Relaxed structures: Fd-3m Ge(100) on I41/amd Mg2NF(001)

1 cell of Ge(100) on 1 of Mg2NF(001), with [01-1] along [100]; the film is strained by +3.9% and +3.9% in the plane and −3.5% along its normal. The learned potential PET-MAD placed the film on the substrate, for up to three pairs of terminations. DFT then relaxed up to 6 Å on each side of the interface, with the rest of the substrate held and the rest of the film rigid, and the same atoms of each slab alone.

The interface (F8Ge16H2Mg16N8), relaxed in r2SCAN+rVV10:
50
Lattice="4.1561 0 0 0 4.1561 0 0 0 56" pbc="T T F"
Mg 2.074 2.078 7.496
F 4.154 2.078 7.558
N 2.074 0 7.827
Mg 4.153 4.154 8.084
Mg 2.076 4.155 9.923
N 4.155 0 10.3
F 2.077 2.076 10.356
Mg 4.154 2.077 10.688
Mg 0 0 12.431
F 2.078 0 12.799
N 0 2.078 12.799
Mg 2.078 2.078 13.168
Mg 0 2.078 14.927
F 0 0 15.296
N 2.078 2.078 15.296
Mg 2.078 0 15.665
Mg 2.078 2.078 17.424
N 2.078 0 17.793
F 0 2.078 17.793
Mg 0 0 18.161
Mg 2.078 0 19.921
N 0 0 20.289
F 2.078 2.078 20.289
Mg 0 2.078 20.658
Mg 0.001 4.155 22.44
N 0.001 2.077 22.778
F 2.079 4.151 22.808
Mg 2.079 2.075 23.11
Mg 0.001 2.08 24.932
F 0.001 4.154 25.095
N 2.079 2.06 25.239
Mg 2.079 0.042 25.593
Ge 2.081 2.455 27.389
Ge 0.003 1.54 28.476
Ge 0.003 3.634 29.888
Ge 2.081 3.708 31.275
Ge 2.082 1.629 32.662
Ge 0.003 1.629 34.026
Ge 0.003 3.707 35.391
Ge 2.082 3.707 36.756
Ge 2.082 1.629 38.121
Ge 0.003 1.629 39.486
Ge 0.003 3.707 40.851
Ge 2.082 3.707 42.216
Ge 2.086 1.629 43.586
Ge 0.008 1.632 44.961
Ge 0.007 3.71 46.323
Ge 2.086 3.718 47.652
H 2.082 0.771 48.578
H 2.086 2.515 48.588

The strained slab of Fd-3m Ge(100) alone (Ge16H2), relaxed in r2SCAN+rVV10:
18
Lattice="4.1561 0 0 0 4.1561 0 0 0 34.56" pbc="T T F"
Ge 2.091 2.452 6.64
Ge 0.013 1.599 7.79
Ge 0.013 3.714 9.232
Ge 2.091 3.701 10.631
Ge 2.088 1.625 12.021
Ge 0.01 1.625 13.386
Ge 0.01 3.704 14.751
Ge 2.088 3.704 16.116
Ge 2.088 1.625 17.481
Ge 0.01 1.625 18.846
Ge 0.01 3.704 20.21
Ge 2.088 3.704 21.575
Ge 2.092 1.626 22.945
Ge 0.015 1.628 24.321
Ge 0.013 3.706 25.683
Ge 2.093 3.714 27.011
H 2.088 0.768 27.938
H 2.093 2.511 27.947
